Relaxed structures: amorphous Si80Al20 oxynitride with 45% N

A learned potential made each cell by melting and quenching, and DFT then relaxed it at 0 K.

A cell of the glass, with its volume free (Al8N28O34Si32), relaxed in r2SCAN+rVV10:
102
Lattice="10.5083 0 0 0 10.5083 0 0 0 10.5083" pbc="T T T"
O 4.39 3.034 0.003
O 3.167 9.192 0.178
O 8.733 1.694 0.451
Si 9.66 4.78 0.551
O 1.6 7.201 0.799
Si 10.491 7.628 0.766
O 3.329 5.343 0.983
Al 6.262 6.708 1.138
O 5.967 5.01 1.298
N 7.349 10.043 1.371
Al 4.993 1.669 1.469
Si 3.914 9.099 1.576
N 8.474 4.361 1.705
O 5.127 8.008 1.679
Si 7.949 1.104 1.761
N 0.385 4.9 1.808
Al 1.991 5.806 2.027
O 4.782 10.392 1.99
O 10.116 8.405 2.123
Si 6.87 4.002 2.168
O 1.345 0.349 2.266
N 6.661 2.223 2.258
O 3.811 2.318 2.641
O 7.238 7.385 2.569
Al 6.302 9.23 2.647
O 2.785 8.784 2.65
Al 10.319 10.125 2.747
Si 9.652 4.606 2.931
N 9.093 0.891 3.016
Si 2.105 10.033 3.452
O 9.304 6.009 3.739
N 1.848 6.554 3.747
N 6.625 4.222 3.835
Si 7.908 6.859 3.947
O 9.531 3.433 4.011
Si 3.541 1.937 4.194
Al 6.357 2.463 4.228
O 4.365 5.696 4.202
Al 0.404 7.637 4.193
N 0.693 9.518 4.332
N 3.321 0.229 4.375
Si 9.132 1.907 4.386
N 6.099 9.763 4.49
O 8.65 8.088 4.668
Si 5.77 5.225 4.843
Si 3.206 6.701 4.763
O 3.967 8.142 4.797
O 2.282 2.754 4.887
O 4.878 2.186 5.047
O 6.811 6.478 5.063
Si 4.449 9.652 5.11
N 7.663 1.627 5.168
O 10.445 1.739 5.447
Si 7.246 0 5.562
O 0.687 4.662 5.731
Si 1.056 3.056 5.898
N 0.137 7.408 6.04
Al 0.258 10.455 5.953
N 8.857 9.918 6.104
O 5.421 4.618 6.294
Si 9.124 8.139 6.282
Si 1.074 6.073 6.54
N 2.817 6.371 6.463
O 1.787 0.49 6.642
N 4.258 9.761 6.862
N 6.78 10.26 7.23
Si 3.004 0.081 7.575
N 1.108 3.021 7.595
N 5.499 7.404 7.657
Si 3.924 6.528 7.85
N 8.523 7.442 7.83
Si 5.586 9.169 7.795
O 10.192 10.025 7.811
Si 8.431 0.014 7.853
Si 5.672 4.355 7.863
O 8.778 1.606 8.242
O 5.755 2.785 8.168
O 7.043 5.165 8.228
N 0.503 5.871 8.18
Si 6.941 6.78 8.487
N 3.391 1.403 8.614
O 2.113 9.562 8.618
Si 0.7 4.271 8.742
N 4.349 5.069 8.723
Si 1.918 2.225 8.937
Si 9.87 6.978 8.854
O 2.957 7.174 8.998
Si 0.612 10.112 9.098
Si 4.905 1.982 9.286
O 5.665 9.262 9.425
O 8.17 9.962 9.4
N 0.633 1.203 9.643
Si 9.546 2.063 9.622
N 2.032 3.762 9.731
N 9.831 3.77 9.675
N 0.343 8.503 9.778
Si 2.179 8.176 9.927
O 6.884 7.031 10.074
Si 3.532 4.439 10.184
N 5.833 1.105 10.317
Si 6.757 10.2 10.251
N 9.583 6.428 10.462

A cell of the glass, with its volume free (Al8N28O34Si32), relaxed in r2SCAN+rVV10:
102
Lattice="10.8283 0 0 0 10.8283 0 0 0 10.8283" pbc="T T T"
Si 3.796 7.825 0.002
N 3.66 9.712 0.339
O 8.999 0.59 0.526
O 6.349 1.119 0.594
N 2.419 6.958 0.578
N 10.118 7.269 0.67
Al 0.986 8.08 0.713
N 6.321 4.929 0.825
Si 3.392 3.591 0.949
N 1.719 4.201 0.877
Si 7.872 4.185 0.89
O 3.84 2.08 1.128
Al 3.144 0.503 1.225
N 1.269 0.618 1.204
N 4.994 7.545 1.175
Si 7.777 1.217 1.384
O 9 5.059 1.639
Si 2.313 5.621 1.649
O 7.996 2.78 1.7
Si 6.087 6.392 1.778
O 7.546 7.185 1.767
Si 9.083 6.67 1.872
Al 4.401 9.001 2.138
N 3.671 4.694 2.224
N 1.003 8.724 2.391
O 7.635 0.445 2.829
Al 1.359 10.434 2.754
N 3.345 10.46 2.904
O 1.448 6.031 3.041
N 9.773 7.034 3.397
Si 0.612 7.522 3.444
N 5.72 6.015 3.459
Si 4.572 4.738 3.641
N 5.049 8.747 3.915
O 5.146 3.231 4.123
O 0.74 0.167 4.255
Si 7.122 0.509 4.337
Si 4.234 10.169 4.327
O 5.44 0.628 4.407
Si 5.806 7.341 4.646
O 7.409 7.59 4.695
N 3.555 5.163 4.905
Al 1.883 5.762 4.922
Si 8.945 7.271 4.871
N 1.243 7.494 5.023
N 7.27 1.943 5.295
Si 5.514 2.192 5.311
O 7.647 10.167 5.276
O 9.682 3.327 5.352
N 9.649 8.605 5.703
Si 0.694 0.328 5.818
O 3.524 10.292 5.766
O 9.75 0.747 5.929
N 9.303 6.021 6.016
Si 8.765 2.194 6.071
Si 10.228 4.58 6.214
N 1.075 4.676 6.229
N 5.304 6.901 6.242
Si 4.396 5.509 6.304
Si 0.432 8.274 6.27
Si 8.935 10.03 6.27
O 1.807 1.343 6.426
N 4.615 1.678 6.711
O 5.281 4.148 6.763
N 0.767 9.817 6.849
Si 3.227 0.588 6.941
O 3.214 5.816 7.428
O 0.361 7.211 7.544
O 8.776 2.54 7.601
Si 2.099 4.633 7.621
Si 9.743 6.444 7.643
Si 4.65 3.016 7.803
O 3.06 3.347 7.904
N 8.713 10.094 7.915
O 9.833 4.774 7.95
Al 5.302 7.237 8.137
O 6.53 8.458 8.152
N 2.877 10.688 8.474
Si 7.984 8.739 8.567
Al 1.066 10.117 8.642
N 8.928 7.311 8.814
Al 9.18 3.414 9.024
O 1.282 4.78 9.018
O 5.706 5.74 9.016
N 5.615 2.879 9.227
N 4.11 8.182 9.195
O 5.368 0.056 9.269
O 7.751 1.154 9.327
N 10.672 0.464 9.411
Si 4.058 9.899 9.448
Si 9.007 0.135 9.643
Si 6.204 1.343 9.794
O 0.487 8.744 9.857
O 1.835 2.245 10
O 8.011 4.001 10.108
Si 5.589 4.538 10.078
Si 9.783 8.053 10.108
O 8.568 9.284 10.147
Si 1.144 3.72 10.223
O 10.446 3.034 10.266
O 4.003 4.367 10.471
Si 0.626 1.301 10.658

A cell of the glass, with its volume free (Al8N28O34Si32), relaxed in r2SCAN+rVV10:
102
Lattice="10.7237 0 0 0 10.7237 0 0 0 10.7237" pbc="T T T"
N 0.833 4.686 0.224
O 7.788 1.759 0.268
Al 4.582 3.512 0.327
O 4.866 6.884 0.301
O 1.3 2.037 0.422
Si 0.583 6.38 0.705
Al 10.171 9.221 0.758
N 3.625 0.18 1.092
N 3.494 4.887 1.097
O 2.077 7.031 1.104
O 6.177 8.964 1.114
Si 0.675 3.263 1.225
O 9.929 0.379 1.306
N 7.868 4.157 1.293
Si 3.633 6.63 1.334
O 4.191 2.69 1.936
O 7.827 7.066 1.869
O 10.038 2.902 1.99
O 10.493 6.163 2.142
Si 7.482 5.51 2.303
Si 7.193 8.592 2.336
Si 4.016 1.023 2.435
Si 3.129 3.89 2.472
O 10.433 8.737 2.482
Si 8.633 3.323 2.605
O 1.592 3.549 2.557
O 8.136 9.811 2.763
N 5.885 5.485 2.911
N 3.917 7.368 2.863
Al 9.362 0.323 2.986
O 5.418 0.67 3.12
O 8.145 1.851 3.323
Si 10.519 7.35 3.254
O 2.8 1.28 3.506
N 8.446 4.715 3.601
O 2.167 9.587 3.609
Si 5.38 6.971 3.735
O 0.11 0.584 3.857
O 3.549 4.456 3.899
Si 2.732 8.12 3.87
N 6.516 8.185 3.854
Al 6.502 1.504 4.148
N 1.309 7.12 4.093
Si 1.646 0.313 4.153
Si 5.184 4.613 4.256
O 9.279 7.087 4.481
N 5.708 3.1 4.704
Si 9.139 5.378 4.971
Si 1.434 5.88 5.206
N 5.153 6.04 5.212
Al 7.793 8.422 5.166
O 3.543 8.12 5.276
N 0.068 4.965 5.378
O 8.43 10.045 5.459
O 1.818 0.466 5.78
N 6.34 0.957 6.035
Si 4.006 6.817 6.178
Si 5.479 2.455 6.264
N 2.565 5.907 6.4
Si 7.883 0.334 6.621
N 8.629 4.87 6.551
O 7.253 7.671 6.616
Si 2.914 0.641 6.918
O 8.858 1.606 6.934
N 3.916 2.1 6.965
Si 10.3 4.719 7.061
O 6.226 3.39 7.319
N 3.924 10.087 7.272
N 4.613 7.441 7.639
O 10.667 3.266 7.665
Si 7.423 4.398 7.729
Al 5.581 0.063 7.795
O 0.182 5.897 7.94
Si 6.346 7.216 7.871
Al 1.817 6.461 8.015
N 7.343 10.279 8.024
O 6.583 5.661 8.201
Si 9.426 2.371 8.281
N 1.891 8.285 8.306
Si 3.583 8.736 8.261
O 9.715 8.802 8.336
O 2.209 1.147 8.468
Si 3.676 2.129 8.699
N 8.311 3.549 8.96
Si 8.196 9.155 9.025
Si 0.426 8.575 9.197
N 4.901 1.091 9.301
N 6.909 7.967 9.313
O 2.681 5.868 9.359
N 9.937 1.329 9.459
N 4.45 9.155 9.743
Al 0.949 0.941 9.847
N 3.296 3.309 9.768
O 0.757 9.925 10.171
O 6.035 3.687 10.276
Si 2.427 4.638 10.298
Si 4.362 10.689 10.427
Si 7.56 3.324 10.522
N 10.627 7.59 10.509
Si 5.688 8.187 10.489
N 8.594 9.746 10.547
Si 8.958 0.655 10.691

A cell of the glass, with its volume free (Al8N28O34Si32), relaxed in r2SCAN+rVV10:
102
Lattice="10.6636 0 0 0 10.6636 0 0 0 10.6636" pbc="T T T"
O 5.415 3.736 0.105
N 10.485 5.798 0.141
N 7.414 7.33 0.168
Si 5.657 0.378 0.459
O 5.391 9.4 0.545
Al 9.096 6.992 0.636
O 0.74 9.653 0.874
N 7.248 0.659 0.986
Si 4.012 8.405 0.98
Si 0.052 0.369 1.288
N 3.122 3.592 1.29
N 4.524 1.275 1.366
Si 4.752 2.982 1.438
N 1.417 1.442 1.517
Al 6.482 8.182 1.459
O 4.939 7.349 1.748
Si 10.481 5.304 1.78
O 3.174 9.467 1.797
O 8.832 5.525 1.925
O 9.711 8.046 1.873
O 0.276 3.794 1.974
Al 2.973 0.483 2.067
Si 1.7 3.027 2.142
O 9.506 0.352 2.414
Si 7.853 0.08 2.484
O 5.776 3.307 2.735
N 7.347 9.15 2.74
O 0.428 6.261 2.985
Al 7.767 5.252 3.221
Si 10.509 7.805 3.239
O 1.153 8.729 3.64
O 2.42 0.52 3.732
O 2.045 3.366 3.713
O 7.168 6.707 3.83
N 7.162 0.985 3.87
Si 6.759 2.666 3.928
N 8.15 3.655 3.935
Si 7.701 8.229 4.138
Si 1.586 10.072 4.444
N 9.397 8.187 4.56
O 4.795 0.219 4.939
Si 6.437 0.072 5.13
Si 1.45 3.655 5.187
O 10.586 4.308 5.178
O 3.48 6.735 5.217
O 6.059 2.905 5.409
Si 9.05 3.722 5.398
N 6.829 9.046 5.352
N 0.253 10.472 5.42
O 2.698 9.521 5.628
O 1.341 2.207 5.904
Si 10.182 8.959 5.934
O 2.524 4.468 6.098
N 9.294 2.227 6.232
Al 2.521 7.817 6.178
Si 4.003 10.358 6.243
Si 0.101 1.257 6.287
Si 3.652 5.598 6.332
N 7.952 4.646 6.439
N 0.728 7.785 6.437
Si 6.342 3.93 6.669
O 5.112 5.015 6.654
N 6.453 0.227 6.888
O 4.622 9.024 7.001
Si 6.287 9.107 6.982
O 3.56 0.778 7.349
N 9.277 9.541 7.282
O 3.203 6.716 7.623
Si 9.337 2.416 7.951
Si 8.523 5.273 7.954
Si 0.348 7.166 7.979
N 0.028 1.194 8.062
N 6.319 2.986 8.132
N 9.3 6.829 8.114
Si 6.53 1.263 8.218
N 6.937 8.114 8.163
Si 8.602 8.382 8.318
O 0.959 5.722 8.393
N 9.6 4.022 8.502
N 8.207 1.25 8.743
Si 9.503 10.648 8.8
Si 3.731 1.017 8.962
N 7.129 5.345 8.955
O 0.725 8.382 8.982
O 3.47 2.567 9.291
Si 3.507 6.696 9.308
N 5.381 0.679 9.413
Si 6.632 6.918 9.421
Si 0.215 4.739 9.507
O 5.07 6.827 9.453
O 2.369 0.261 9.632
Si 6.644 3.855 9.675
O 3.207 5.183 9.712
O 8.938 9.316 9.652
Al 0.981 1.615 9.769
N 1.181 3.427 9.926
Si 2.808 3.739 10.242
Al 1.677 9.148 10.198
N 3.022 7.952 10.328
N 10.055 0.928 10.456
Al 8.371 1.646 10.632
O 7.863 3.277 10.561

A cell of the glass, with its volume free (Al8N28O34Si32), relaxed in r2SCAN+rVV10:
102
Lattice="10.6703 0 0 0 10.6703 0 0 0 10.6703" pbc="T T T"
Si 4.395 7.974 0.226
N 9.983 5.88 0.262
O 4.173 0.617 0.365
N 3.009 9.019 0.528
O 2.099 2.57 0.627
N 6.946 0.908 0.705
Si 5.744 4.445 0.711
Si 5.729 10.49 0.696
N 6.932 5.712 0.758
N 0.293 9.032 1.121
Si 9.402 9.635 1.252
O 4.769 7.215 1.592
Si 3.447 10.292 1.599
O 9.334 0.466 1.756
Si 10.527 5.718 1.925
Si 1.729 3.09 2.068
Si 6.087 6.379 2.135
N 5.052 10.1 2.189
Al 7.873 1.191 2.269
N 1.102 4.615 2.368
N 5.37 4.785 2.382
O 0.492 2.081 2.504
O 9.104 5.265 2.615
N 2.334 0.068 2.657
O 9.049 8.752 2.674
O 7.988 2.828 2.783
O 3.147 3.106 2.936
Al 0.248 8.585 2.933
N 0.608 6.869 3.002
O 6.865 7.262 3.208
Si 4.106 4.346 3.441
Si 8.688 4.05 3.562
Si 5.517 10.342 3.74
Si 1.488 5.626 3.779
N 7.155 0.081 3.871
O 3.145 5.611 3.862
Al 7.809 8.53 3.932
Si 10.622 2.028 3.997
Si 2.634 0.433 4.198
O 4.441 0.947 4.374
O 10.014 3.5 4.375
O 0.324 9.477 4.43
O 5.159 8.928 4.459
O 9.361 1.172 4.574
O 7.686 4.685 4.662
N 1.431 1.53 4.802
N 4.909 3.747 4.821
Si 7.856 1.008 5.236
O 0.952 5.318 5.276
Si 4.982 2.173 5.437
N 2.815 9.827 5.369
Si 6.48 4.089 5.517
O 8.161 8.427 5.636
N 6.703 2.269 5.68
Si 1.2 9.405 5.747
Si 4.295 9.052 5.832
Si 1.218 1.613 6.443
O 1.087 7.956 6.463
O 5.298 10.276 6.458
O 8.228 0.179 6.574
O 3.927 2.158 6.697
Al 0.212 4.588 6.683
O 6.121 5.174 6.667
N 4.088 7.708 6.806
N 0.849 0.07 6.956
N 1.428 3.132 7.032
Si 8.327 9.271 7.013
O 9.423 3.609 7.126
Al 4.653 5.989 7.091
Si 3.018 3.228 7.627
Si 0.299 7.583 7.876
N 9.784 8.92 7.924
N 3.572 4.78 8
Si 5.71 10.29 8.032
N 0.169 5.924 8.106
N 7.038 9.229 8.186
Al 3.277 8.295 8.377
Si 0.407 10.014 8.437
O 4.044 9.948 8.559
Si 9.151 3.401 8.716
N 5.764 1.084 8.882
O 2.83 2.189 8.937
N 1.415 8.555 8.928
O 8.302 2.059 9.13
Al 3.987 0.946 9.328
O 8.265 4.646 9.289
N 10.658 3.462 9.545
N 3.989 7.042 9.529
O 7.885 7.14 9.502
Si 3.405 5.437 9.609
Si 0.337 5.162 9.687
N 0.917 0.223 9.799
Si 7.316 8.615 9.753
Si 6.904 1.832 9.934
Al 1.166 2.103 9.955
O 1.881 5.377 10.156
Si 8.287 5.833 10.39
N 5.808 8.982 10.539
O 6.332 3.213 10.552
O 4.307 4.625 10.65
Si 1.409 9.329 10.607
O 8.452 9.326 10.667

A cell of the glass, with its volume free (Al8N28O34Si32), relaxed in r2SCAN+rVV10:
102
Lattice="10.8755 0 0 0 10.8755 0 0 0 10.8755" pbc="T T T"
N 2.513 3.091 0.123
Si 4.325 8.868 0.116
O 10.574 9.303 0.051
O 4.682 10.478 0.247
Si 3.665 4.4 0.463
Si 10.184 2.305 0.651
Al 1.853 7.024 0.665
N 5.796 8.151 0.707
N 2.726 8.631 0.656
Si 1.999 1.601 0.812
O 2.869 5.694 0.912
N 8.097 7.354 1.023
N 8.622 2.096 1.088
Si 8.601 5.657 1.201
O 7.251 4.711 1.276
Al 9.467 8.88 1.43
O 2.85 0.616 1.738
N 0.559 2.013 1.701
O 4.727 3.982 1.718
O 0.568 6.809 1.772
Si 6.607 7.586 2.119
N 8.402 10.15 2.198
Si 6.022 4.706 2.374
O 9.37 5.64 2.615
O 5.745 6.284 2.581
Al 8.523 1.007 2.704
O 4.855 0.848 3.109
Si 10.527 6.782 3.09
N 9.976 8.374 3.145
Si 3.284 0.518 3.279
Si 0.639 2.017 3.406
N 7.183 8.113 3.646
Si 8.534 9.171 3.6
O 6.697 4.124 3.724
N 10.194 1.054 3.875
O 7.3 1.375 3.886
O 2.105 1.508 3.906
O 0.468 3.538 3.869
N 3.209 10.055 4.34
Si 5.858 0.915 4.384
N 0.059 6.138 4.603
Si 10.578 4.468 4.926
O 9.067 3.952 5.035
Si 10.253 10.713 4.969
Si 7.509 4.392 5.135
N 4.947 7.516 5.095
N 8.773 9.965 5.148
Si 6.672 7.399 5.152
N 5.893 10.25 5.226
O 5.039 1.982 5.297
Si 4.471 9.185 5.273
O 2.648 6.239 5.425
O 4.622 4.61 5.502
N 7.351 5.958 5.717
O 0.729 10.292 5.726
Si 2.398 10.434 5.829
Si 1.15 6.068 5.93
Si 4.192 6.154 5.888
Si 7.325 9.875 6.145
Si 5.248 3.274 6.224
O 6.862 3.457 6.301
O 0.597 4.552 6.316
O 2.723 1.011 6.468
N 7.217 8.274 6.568
N 3.414 9.291 6.656
O 1.006 7.024 7.22
Al 7.78 6.752 7.374
O 7.454 10.859 7.414
O 4.464 6.247 7.452
Si 3.382 1.607 7.834
N 4.628 2.863 7.77
O 9.045 5.662 8.192
O 10.243 8.507 8.37
Si 3.548 9.455 8.355
O 2.057 2.285 8.465
Si 0.928 7.985 8.495
N 4.091 0.267 8.674
N 1.887 9.291 8.826
Si 7.786 10.706 8.981
O 9.428 0.118 9.114
O 1.055 4.634 9.086
Al 4.907 6.524 9.074
Si 5.306 3.527 9.242
N 6.899 6.559 9.248
N 4.507 8.373 9.318
N 7.054 3.691 9.399
Si 7.949 5.123 9.445
Al 10.563 5.608 9.386
Si 9.668 9.44 9.54
Si 1.432 3.195 9.617
N 7.998 9.109 9.713
N 6.82 0.748 9.908
N 4.525 4.873 9.918
O 0.789 7.008 9.86
Si 5.132 0.653 9.994
O 10.769 2.653 10.089
O 5.066 2.294 10.392
Si 7.113 7.852 10.456
O 1.504 0.583 10.551
Al 7.326 2.33 10.637
N 9.245 5.18 10.602
Al 1.614 9.755 10.613
